Relaxed structures: P63/mmc Zr(10-11) on Pnma ZrPtGe(001)

4 cells of Zr(10-11) on 3 of ZrPtGe(001), with [1-210] along [100]; the film is strained by +3.1% and +1.9% in the plane and −2.3% along its normal. The learned potential PET-MAD placed the film on the substrate, for up to three pairs of terminations. DFT then relaxed up to 6 Å on each side of the interface, with the rest of the substrate held and the rest of the film rigid, and the same atoms of each slab alone.

The interface (Ge18Pt18Zr58), relaxed in r2SCAN+rVV10:
94
Lattice="0 6.6766 0 -11.9323 0 0 0 0 35.84" pbc="T T F"
Ge -10.94 1.614 6.852
Ge -6.962 1.614 6.852
Ge -2.985 1.614 6.852
Zr -8.955 3.359 7.505
Zr -4.978 3.359 7.505
Zr -1 3.359 7.505
Zr -8.952 0.261 8.293
Zr -4.975 0.261 8.293
Zr -0.997 0.261 8.293
Ge -10.941 5.024 8.587
Ge -6.964 5.024 8.587
Ge -2.986 5.024 8.587
Pt -10.938 2.379 9.368
Pt -6.96 2.379 9.368
Pt -2.983 2.379 9.368
Pt -8.949 4.326 10.225
Pt -4.972 4.326 10.225
Pt -0.994 4.326 10.225
Ge -8.949 1.68 10.694
Ge -4.972 1.68 10.694
Ge -0.994 1.68 10.694
Zr -10.939 6.441 11.099
Zr -6.962 6.441 11.099
Zr -2.984 6.441 11.099
Zr -10.938 3.157 12.184
Zr -6.96 3.157 12.184
Zr -2.983 3.157 12.184
Ge -0.973 5.055 12.633
Ge -8.943 5.032 12.685
Ge -5.006 5.052 12.664
Pt -4.987 0.946 13.085
Pt -0.986 0.944 13.071
Pt -8.952 0.956 13.093
Pt -2.98 5.681 14.012
Pt -10.927 5.729 14.08
Pt -6.99 5.701 14.155
Ge -10.93 1.638 14.514
Ge -6.978 1.617 14.498
Ge -2.977 1.599 14.479
Zr -0.974 3.513 14.906
Zr -5.001 3.493 14.956
Zr -8.923 3.561 15.085
Zr -1.026 0.074 15.937
Zr -4.944 0.195 16.057
Zr -8.942 0.311 16.103
Ge -3.09 4.785 16.395
Ge -10.87 4.888 16.51
Ge -6.798 4.898 16.67
Pt -2.555 2.135 16.949
Pt -11.419 2.069 17.003
Pt -6.849 2.251 16.977
Pt -1.029 4.458 17.838
Pt -8.873 5.231 18.231
Zr -4.561 2.606 18.582
Zr -3.244 6.41 18.576
Zr -11.017 0.036 18.841
Zr -6.727 0.191 18.965
Zr -10.651 3.358 19.189
Zr -7.321 3.4 19.393
Zr -1.45 2.088 19.549
Pt -4.949 4.933 19.945
Zr -1.245 5.129 20.481
Zr -9.3 5.157 21.284
Zr -9.105 1.819 21.46
Zr -3.401 0.295 21.552
Zr -3.386 3.469 21.667
Zr -6.102 1.748 21.907
Zr -11.753 0.393 21.955
Zr -11.839 3.327 22.119
Zr -6.205 5.171 22.183
Zr -7.955 0.154 23.924
Zr -1.989 1.823 23.924
Zr -7.955 3.493 23.924
Zr -1.989 5.162 23.924
Zr -4.716 0.157 24.377
Zr -10.682 1.826 24.377
Zr -4.716 3.495 24.377
Zr -10.682 5.164 24.377
Zr -0.641 0.151 26.297
Zr -6.607 1.82 26.297
Zr -0.641 3.489 26.297
Zr -6.607 5.158 26.297
Zr -9.279 0.153 26.827
Zr -3.313 1.822 26.827
Zr -9.279 3.491 26.827
Zr -3.313 5.16 26.827
Zr -5.409 0.146 28.572
Zr -11.375 1.815 28.572
Zr -5.409 3.484 28.572
Zr -11.375 5.153 28.572
Zr -2.062 0.145 29.048
Zr -8.028 1.814 29.048
Zr -2.062 3.484 29.048
Zr -8.028 5.153 29.048

The strained slab of P63/mmc Zr(10-11) alone (Zr40), relaxed in r2SCAN+rVV10:
40
Lattice="0 6.6766 0 -11.9323 0 0 0 0 23.04" pbc="T T F"
Zr -10.763 0.14 6.614
Zr -4.796 1.809 6.614
Zr -10.763 3.478 6.614
Zr -4.796 5.147 6.614
Zr -7.452 0.141 7.071
Zr -1.486 1.811 7.071
Zr -7.452 3.48 7.071
Zr -1.486 5.149 7.071
Zr -3.499 0.14 8.852
Zr -9.465 1.809 8.852
Zr -3.499 3.478 8.852
Zr -9.465 5.147 8.852
Zr -0.224 0.143 9.369
Zr -6.19 1.812 9.369
Zr -0.224 3.481 9.369
Zr -6.19 5.15 9.369
Zr -8.036 0.141 11.292
Zr -2.07 1.81 11.292
Zr -8.036 3.479 11.292
Zr -2.07 5.149 11.292
Zr -4.796 0.143 11.745
Zr -10.762 1.812 11.745
Zr -4.796 3.482 11.745
Zr -10.762 5.151 11.745
Zr -0.722 0.138 13.665
Zr -6.688 1.807 13.665
Zr -0.722 3.476 13.665
Zr -6.688 5.145 13.665
Zr -9.36 0.14 14.195
Zr -3.393 1.809 14.195
Zr -9.36 3.478 14.195
Zr -3.393 5.147 14.195
Zr -5.489 0.133 15.939
Zr -11.456 1.802 15.939
Zr -5.489 3.471 15.939
Zr -11.456 5.14 15.939
Zr -2.142 0.132 16.416
Zr -8.108 1.801 16.416
Zr -2.142 3.47 16.416
Zr -8.108 5.139 16.416

The interface (Ge18Pt18Zr58), relaxed in r2SCAN+rVV10:
94
Lattice="0 6.6766 0 -11.9323 0 0 0 0 35.84" pbc="T T F"
Ge -10.943 1.685 7.044
Ge -6.966 1.685 7.044
Ge -2.988 1.685 7.044
Pt -10.938 5.768 7.041
Pt -6.961 5.768 7.041
Pt -2.983 5.768 7.041
Zr -8.954 3.506 7.703
Zr -4.977 3.506 7.703
Zr -0.999 3.506 7.703
Zr -8.954 0.283 8.597
Zr -4.976 0.283 8.597
Zr -0.999 0.283 8.597
Ge -10.94 4.923 9.299
Ge -6.963 4.923 9.299
Ge -2.985 4.923 9.299
Pt -10.938 2.354 9.627
Pt -6.961 2.354 9.627
Pt -2.983 2.354 9.627
Pt -8.949 4.282 10.633
Pt -4.971 4.282 10.633
Pt -0.994 4.282 10.633
Ge -8.95 1.703 11.054
Ge -4.972 1.703 11.054
Ge -0.995 1.703 11.054
Zr -10.939 6.505 11.536
Zr -6.962 6.505 11.536
Zr -2.984 6.505 11.536
Zr -6.965 3.138 12.6
Zr -2.994 3.143 12.587
Zr -10.931 3.151 12.566
Ge -1.012 5.037 13.039
Ge -4.97 5.084 13.001
Ge -8.948 5.028 13.072
Pt -8.94 0.971 13.47
Pt -4.968 1.026 13.514
Pt -1.004 0.953 13.463
Pt -6.954 5.755 14.435
Pt -10.958 5.608 14.514
Pt -2.993 5.716 14.489
Ge -10.949 1.604 14.826
Ge -6.973 1.632 15.007
Ge -2.952 1.621 14.961
Zr -4.943 3.587 15.285
Zr -0.972 3.506 15.373
Zr -8.961 3.488 15.467
Zr -9.109 0.042 16.296
Zr -4.936 0.147 16.418
Zr -0.906 0.12 16.391
Ge -6.9 4.945 16.776
Ge -2.974 4.921 16.919
Ge -10.958 4.727 17.19
Pt -10.877 2.113 17.313
Pt -3.527 2.329 17.417
Pt -6.572 2.479 17.441
Zr -1.431 3.376 18.653
Zr -5.002 4.587 18.872
Zr -8.478 4.81 18.892
Zr -8.369 1.289 19.006
Zr -2.478 0.028 19.084
Zr -11.236 6.606 19.276
Zr -5.138 1.27 19.453
Zr -10.777 3.102 19.799
Zr -6.955 3.061 21.168
Zr -6.859 6.266 21.322
Zr -1.042 1.547 21.407
Zr -1.023 4.934 21.351
Zr -3.728 3.186 21.623
Zr -9.626 1.262 21.837
Zr -9.577 4.874 21.83
Zr -3.745 6.421 21.833
Zr -5.565 1.43 23.713
Zr -11.531 3.099 23.713
Zr -5.565 4.768 23.713
Zr -11.531 6.437 23.713
Zr -2.325 1.432 24.166
Zr -8.292 3.101 24.166
Zr -2.325 4.77 24.166
Zr -8.292 6.439 24.166
Zr -10.183 1.426 26.086
Zr -4.217 3.095 26.086
Zr -10.183 4.765 26.086
Zr -4.217 6.434 26.086
Zr -6.889 1.428 26.616
Zr -0.923 3.098 26.616
Zr -6.889 4.767 26.616
Zr -0.923 6.436 26.616
Zr -3.018 1.421 28.36
Zr -8.985 3.091 28.36
Zr -3.018 4.76 28.36
Zr -8.985 6.429 28.36
Zr -11.604 1.421 28.837
Zr -5.638 3.09 28.837
Zr -11.604 4.759 28.837
Zr -5.638 6.428 28.837

The interface (Ge18Pt18Zr58), relaxed in r2SCAN+rVV10:
94
Lattice="0 6.6766 0 -11.9323 0 0 0 0 35.84" pbc="T T F"
Pt -8.949 0.665 6.913
Pt -4.971 0.665 6.913
Pt -0.994 0.665 6.913
Ge -10.938 1.848 7.518
Ge -6.961 1.848 7.518
Ge -2.983 1.848 7.518
Pt -10.937 5.584 7.715
Pt -6.96 5.584 7.715
Pt -2.982 5.584 7.715
Zr -8.948 3.595 8.299
Zr -4.971 3.595 8.299
Zr -0.993 3.595 8.299
Zr -8.951 0.109 9.452
Zr -4.974 0.109 9.452
Zr -0.996 0.109 9.452
Ge -10.938 4.817 10.022
Ge -6.96 4.817 10.022
Ge -2.983 4.817 10.022
Pt -10.934 2.219 10.157
Pt -6.957 2.219 10.157
Pt -2.979 2.219 10.157
Pt -8.947 4.268 11.354
Pt -4.97 4.268 11.354
Pt -0.992 4.268 11.354
Ge -8.948 1.726 11.741
Ge -4.97 1.726 11.741
Ge -0.993 1.726 11.741
Zr -6.977 6.494 12.245
Zr -10.937 6.487 12.258
Zr -2.976 6.49 12.255
Zr -10.944 3.069 13.322
Zr -6.965 3.103 13.296
Zr -2.981 3.111 13.279
Ge -4.975 5.042 13.73
Ge -8.967 4.988 13.753
Ge -0.974 5.014 13.752
Pt -8.976 0.955 14.203
Pt -4.984 1.014 14.158
Pt -0.99 0.981 14.184
Pt -2.963 5.633 15.146
Pt -6.979 5.69 15.091
Pt -10.928 5.642 15.173
Ge -2.978 1.646 15.687
Ge -6.971 1.662 15.743
Ge -10.982 1.583 15.798
Zr -9.017 3.464 16.116
Zr -1.062 3.523 16.136
Zr -4.922 3.552 16.073
Zr -4.958 0.139 16.846
Zr -1.104 0.046 16.972
Zr -8.916 0.111 17.055
Ge -7.014 4.747 17.44
Ge -10.934 4.801 17.59
Ge -3.172 4.881 17.874
Zr -3.119 2.219 18.519
Zr -6.35 2.298 18.627
Zr -11.262 1.936 18.672
Zr -0.846 4.396 19.491
Zr -8.873 4.613 19.472
Zr -5.681 5.812 19.485
Zr -8.598 1.511 19.948
Zr -2.45 6.633 19.922
Zr -4.058 4.292 21.161
Zr -10.743 6.56 21.319
Zr -4.683 1.304 21.46
Zr -10.551 3.166 21.505
Zr -1.435 1.963 21.779
Zr -7.15 3.335 21.843
Zr -7.337 6.414 21.99
Zr -1.286 4.995 22.232
Zr -9.177 1.571 23.842
Zr -3.211 3.24 23.842
Zr -9.177 4.91 23.842
Zr -3.211 6.579 23.842
Zr -5.937 1.574 24.295
Zr -11.903 3.243 24.295
Zr -5.937 4.912 24.295
Zr -11.903 6.581 24.295
Zr -1.862 1.568 26.215
Zr -7.829 3.237 26.215
Zr -1.862 4.906 26.215
Zr -7.829 6.575 26.215
Zr -10.501 1.57 26.745
Zr -4.534 3.239 26.745
Zr -10.501 4.908 26.745
Zr -4.534 6.577 26.745
Zr -6.63 1.563 28.489
Zr -0.664 3.232 28.489
Zr -6.63 4.901 28.489
Zr -0.664 6.57 28.489
Zr -3.283 1.562 28.965
Zr -9.249 3.232 28.965
Zr -3.283 4.901 28.965
Zr -9.249 6.57 28.965
